Relaxed point defects in Rb2Zn3Sn2S8 (C2)

Each is one defect in a periodic cell, named by the atoms that it adds and removes. Nearby atoms may have rearranged, and its site needn't be the most stable one. Unless it was free, the lattice is the bulk crystal's, which may come from another functional.

Sn in place of one Zn atom (Rb8S32Sn9Zn11, charge +2), loosely relaxed in r2SCAN:
60
Lattice="10.8058 0 0.0091 5.3931 0 10.8135 2.6966 -12.4413 5.4067" pbc="T T T"
S 9.334 -1.285 1.423
S 3.966 -1.242 1.379
Sn 5.393 -2.669 2.722
Sn 10.871 -2.715 2.795
S 4.024 -8.353 4.047
S 9.427 -8.326 4.03
S 6.839 -1.246 4.031
Rb 6.742 -6.202 4.054
Rb 12.155 -6.24 4.064
S 4.018 -4.116 4.064
S 9.418 -4.112 4.07
S 12.244 -1.222 4.064
Sn 5.497 -9.726 5.342
Zn 2.698 -2.699 5.406
Zn 8.1 -2.667 5.411
Sn 10.706 -9.725 5.476
S 6.772 -8.327 6.79
S 12.176 -8.349 6.772
Rb 4.046 -6.239 6.754
Rb 9.459 -6.202 6.766
S 6.783 -4.115 6.752
S 12.181 -4.115 6.755
S 3.955 -1.221 6.759
S 9.361 -1.245 6.79
S 4.113 -11.157 6.869
S 9.455 -11.223 6.863
Sn 5.329 -2.718 8.021
Zn 8.102 -9.755 8.143
Sn 10.807 -2.668 8.099
Zn 13.441 -9.709 8.211
S 6.715 -11.196 9.365
S 12.134 -11.212 9.398
S 9.447 -8.331 9.441
S 14.855 -8.327 9.441
S 6.862 -1.286 9.395
S 12.231 -1.24 9.442
Rb 6.756 -6.227 9.469
Rb 12.144 -6.222 9.473
S 9.429 -4.112 9.461
S 14.845 -4.104 9.493
Zn 8.096 -12.434 10.781
Sn 5.394 -9.783 10.812
Sn 10.798 -9.774 10.816
Zn 13.408 -2.744 10.759
Sn 5.393 -0.006 10.813
Zn 10.795 -0.025 10.82
Zn 13.496 -12.432 10.855
Zn 8.181 -2.742 10.869
S 6.75 -4.104 12.14
S 9.461 -11.213 12.232
S 6.74 -8.326 12.19
S 12.147 -8.331 12.194
Rb 9.45 -6.223 12.16
Rb 14.838 -6.228 12.164
S 12.164 -4.112 12.172
S 14.879 -11.195 12.27
Zn 8.151 -9.712 13.421
Zn 13.49 -9.756 13.493
S 12.139 -11.226 14.771
S 17.483 -11.158 14.764

One Rb vacancy (Rb17S72Sn18Zn27, charge -1), relaxed in r2SCAN:
134
Lattice="8.0994 -12.4413 5.4113 8.0994 12.4413 5.4113 -0.0147 0 16.2134" pbc="T T T"
S 1.36 1.229 1.43
S 1.423 -1.267 4.05
S 4.048 1.234 3.996
S 4.047 -4.126 4.073
Zn 2.71 -2.702 5.41
Zn 8.117 -2.696 5.428
Zn -0.002 -0.002 5.412
Zn 5.401 -0.013 5.424
Sn 2.694 2.648 5.411
Sn 8.097 2.676 5.412
Rb 6.712 6.223 6.726
S 6.763 -8.364 6.765
Rb 4.073 -6.219 6.755
S 6.782 -4.082 6.785
S 3.953 -1.246 6.782
S 9.372 -1.232 6.775
S 6.756 1.265 6.843
S 4.048 4.119 6.767
S 9.449 4.128 6.785
S 9.468 8.318 6.765
S 1.354 1.242 6.853
Zn 8.116 -9.75 8.101
Sn 5.397 -2.65 8.116
Sn 10.773 -2.684 8.101
Zn 5.389 2.712 8.109
Zn 10.804 2.711 8.12
Sn 8.091 9.769 8.116
Rb 6.905 -6.237 9.318
Rb 11.992 -6.222 9.315
S 9.464 -8.361 9.439
S 1.423 -1.269 9.446
S 4.03 1.273 9.389
S 9.435 1.269 9.393
S 6.736 4.13 9.449
S 4.042 -4.119 9.471
S 9.411 -4.084 9.495
S 12.204 -1.263 9.451
S 6.806 -1.234 9.473
S 12.158 4.117 9.452
Rb 9.441 6.222 9.474
S 6.721 8.314 9.466
Zn 2.7 -2.709 10.808
Zn 8.094 -2.677 10.82
Zn 13.47 -2.702 10.806
Zn -0.001 0.001 10.797
Zn 5.38 0.016 10.827
Zn 10.788 -0.011 10.814
Zn 16.192 -0.005 10.818
Sn 13.501 2.646 10.821
Sn 2.689 2.68 10.822
Sn 8.087 2.675 10.821
Rb 4.074 -6.215 12.13
Rb 9.445 -6.221 12.142
S 6.759 -8.311 12.17
S 6.76 -4.117 12.15
S 12.148 -4.129 12.154
S 3.959 -1.261 12.179
S 14.762 -1.273 12.175
S 9.357 -1.241 12.2
S 1.354 1.248 12.232
S 12.141 1.248 12.244
S 4.032 4.135 12.203
S 9.443 4.127 12.191
Rb 6.709 6.224 12.195
S 9.467 8.318 12.166
S 6.739 1.276 12.257
Zn 8.094 -9.735 13.511
Sn 5.393 -2.673 13.513
Sn 10.793 -2.666 13.514
Zn 5.369 2.709 13.54
Zn 10.806 2.709 13.516
Sn 8.088 9.764 13.518
S 14.842 1.247 14.798
S 4.016 1.264 14.804
S 9.435 1.276 14.79
S 12.159 4.13 14.84
S 9.437 -8.314 14.852
Rb 6.747 -6.215 14.873
Rb 12.139 -6.215 14.877
S 4.025 -4.126 14.87
S 9.424 -4.116 14.874
S 1.41 -1.27 14.854
S 6.809 -1.262 14.865
S 12.223 -1.265 14.866
S 6.721 4.134 14.863
Rb 9.445 6.224 14.876
S 6.706 8.324 14.871
Zn 2.69 -2.705 16.214
Zn 8.089 -2.7 16.225
Zn 13.486 -2.71 16.233
Zn 5.379 0.009 16.219
Zn 10.796 0.012 16.211
Sn 2.666 2.682 16.239
Sn 8.08 2.672 16.222
Sn 13.508 2.672 16.212
S 6.744 -8.322 17.604
Rb 4.066 -6.222 17.597
Rb 9.44 -6.213 17.594
S 6.771 -4.121 17.587
S 12.156 -4.115 17.585
S 3.965 -1.269 17.58
S 14.763 -1.263 17.587
S 9.366 -1.244 17.564
S 12.154 1.273 17.642
S 4.06 4.079 17.605
S 9.446 4.125 17.586
Rb 6.719 6.22 17.568
S 9.459 8.316 17.569
S 6.761 1.241 17.652
Zn 8.083 -9.767 18.929
Sn 5.397 -2.665 18.935
Sn 10.789 -2.642 18.926
Zn 5.384 2.675 18.926
Zn 10.794 2.708 18.922
Sn 8.08 9.767 18.917
S 9.422 -8.362 20.234
S 12.23 -1.223 20.25
S 9.431 1.269 20.196
S 14.833 1.266 20.199
S 9.436 -4.077 20.284
S 6.822 -1.251 20.269
S 6.717 4.117 20.257
S 12.144 4.128 20.254
Rb 9.444 6.219 20.278
S 6.697 8.318 20.264
Rb 6.899 -6.213 20.437
Rb 11.978 -6.213 20.445
Zn 13.479 -2.676 21.625
Zn 10.792 0.003 21.623
Sn 13.494 2.676 21.634
S 12.174 -4.077 22.967
S 14.77 -1.245 22.985
S 12.146 1.266 23.056
S 14.808 1.224 25.592
